Relaxed point defects in Ni2AlSi3 (P-4m2)

Each is one defect in a periodic cell, named by the atoms that it adds and removes. Nearby atoms may have rearranged, and its site needn't be the most stable one. Unless it was free, the lattice is the bulk crystal's, which may come from another functional.

One Ni vacancy (Al8Ni15Si24), relaxed in r2SCAN:
47
Lattice="0 7.6442 -5.4385 7.6442 0 -5.4385 0 -7.6442 -5.4385" pbc="T T T"
Si 5.737 -1.918 -13.577
Si 3.815 0.003 -13.586
Ni 5.745 0.018 -12.299
Si 5.743 -1.92 -10.881
Al 3.84 -0.006 -10.88
Si 1.956 1.911 -10.895
Si 5.728 1.911 -10.864
Al 3.84 3.828 -10.88
Ni 3.839 -5.733 -9.459
Ni 3.822 -1.911 -9.458
Ni 0 -1.842 -9.466
Ni 3.805 1.911 -9.459
Ni 3.822 5.733 -9.458
Si 1.928 -5.733 -8.162
Si 5.809 -5.733 -8.232
Si 0 0.081 -8.168
Si 1.835 1.911 -8.232
Si 5.716 1.911 -8.162
Si 0 3.741 -8.168
Si 0 -3.796 -8.149
Si 3.815 -3.825 -8.147
Si 1.908 -1.918 -8.138
Si 5.737 -1.904 -8.138
Si 3.83 0.003 -8.147
Si 3.83 3.819 -8.147
Si 1.908 5.74 -8.138
Ni 5.745 -3.84 -6.86
Ni 1.899 0.018 -6.86
Ni 1.899 3.804 -6.86
Ni 1.897 -3.829 -6.831
Ni 5.747 0.007 -6.831
Ni 5.747 3.815 -6.831
Si 5.688 1.911 -5.456
Al 0 -7.46 -5.356
Al 0 -4.006 -5.356
Si 1.901 -1.92 -5.443
Si 5.743 -1.902 -5.443
Al 0 -0.021 -5.416
Al 3.805 -0.006 -5.441
Si 1.916 1.911 -5.426
Al 0 3.843 -5.416
Al 3.805 3.828 -5.441
Si 1.901 5.742 -5.443
Ni 0 -1.98 -4.028
Ni 0 1.911 -4.008
Si 0 -0.026 -2.711
Ni 1.897 0.007 -1.393

One Al vacancy (Al7Ni16Si24), relaxed in r2SCAN:
47
Lattice="0 7.6442 -5.4385 7.6442 0 -5.4385 0 -7.6442 -5.4385" pbc="T T T"
Ni 5.702 0 -12.268
Si 5.733 -1.911 -10.877
Al 3.781 0 -10.866
Si 5.733 1.911 -10.877
Ni 0 -1.834 -9.503
Ni 0 1.834 -9.503
Ni 3.795 -5.735 -9.446
Ni 3.849 -1.91 -9.446
Ni 3.849 1.91 -9.446
Ni 3.795 5.735 -9.446
Si 5.739 -5.763 -8.183
Si 3.822 -3.822 -8.158
Si 1.906 -1.881 -8.183
Si 1.906 1.881 -8.183
Si 3.822 3.822 -8.158
Si 5.739 5.763 -8.183
Si 5.763 -1.906 -8.132
Si 0 0 -8.122
Si 3.861 0 -8.13
Si 5.763 1.906 -8.132
Ni 1.91 -3.795 -6.869
Ni 5.735 -3.849 -6.869
Ni 1.91 3.795 -6.869
Ni 5.735 3.849 -6.869
Ni 1.943 0 -6.83
Ni 5.81 0 -6.813
Al 0 -3.863 -5.45
Al 0 3.863 -5.45
Si 1.907 -5.738 -5.439
Al 3.822 -3.822 -5.439
Si 1.911 -1.911 -5.439
Si 5.738 -1.907 -5.439
Al 0 0 -5.439
Al 3.863 0 -5.427
Si 1.911 1.911 -5.439
Si 5.738 1.907 -5.439
Al 3.822 3.822 -5.439
Si 1.907 5.738 -5.439
Ni 0 -1.943 -4.047
Ni 0 1.943 -4.047
Si 0 0 -2.755
Si 0 -3.861 -2.747
Si 1.881 -1.906 -2.694
Si 3.784 0 -2.691
Si 1.881 1.906 -2.694
Si 0 3.861 -2.747
Ni 1.834 0 -1.375

One Si vacancy (Al8Ni16Si23), relaxed in r2SCAN:
47
Lattice="0 7.6442 -5.4385 7.6442 0 -5.4385 0 -7.6442 -5.4385" pbc="T T T"
Si 3.847 0 -13.61
Ni 5.765 0 -12.315
Si 5.734 -5.757 -10.853
Si 1.91 -1.887 -10.853
Si 5.757 -1.91 -10.901
Al 3.859 0 -10.9
Si 1.91 1.887 -10.853
Si 5.757 1.91 -10.901
Si 5.734 5.757 -10.853
Ni 3.794 -5.732 -9.477
Ni 3.85 -1.912 -9.477
Ni 3.85 1.912 -9.477
Ni 3.794 5.732 -9.477
Ni 0 -1.88 -9.439
Ni 0 1.88 -9.439
Si 5.728 -5.728 -8.158
Si 3.822 -3.822 -8.158
Si 1.916 -1.916 -8.158
Si 5.737 -1.907 -8.158
Si 3.797 0 -8.171
Si 1.916 1.916 -8.158
Si 5.737 1.907 -8.158
Si 3.822 3.822 -8.158
Si 5.728 5.728 -8.158
Si 0 -3.797 -8.145
Si 0 3.797 -8.145
Ni 1.88 0 -6.877
Ni 5.705 0 -6.866
Ni 1.912 -3.85 -6.839
Ni 5.732 -3.794 -6.839
Ni 5.732 3.794 -6.839
Ni 1.912 3.85 -6.839
Si 1.887 -1.91 -5.463
Al 3.785 0 -5.461
Si 1.887 1.91 -5.463
Al 0 -3.859 -5.416
Al 3.822 -3.822 -5.439
Al 0 0 -5.415
Al 3.822 3.822 -5.439
Al 0 3.859 -5.416
Ni 0 -1.939 -4.011
Ni 0 1.939 -4.011
Si 1.907 -1.907 -2.719
Si 0 0 -2.719
Si 1.907 1.907 -2.719
Ni 1.939 0 -1.427
Al 0 0 -0.024
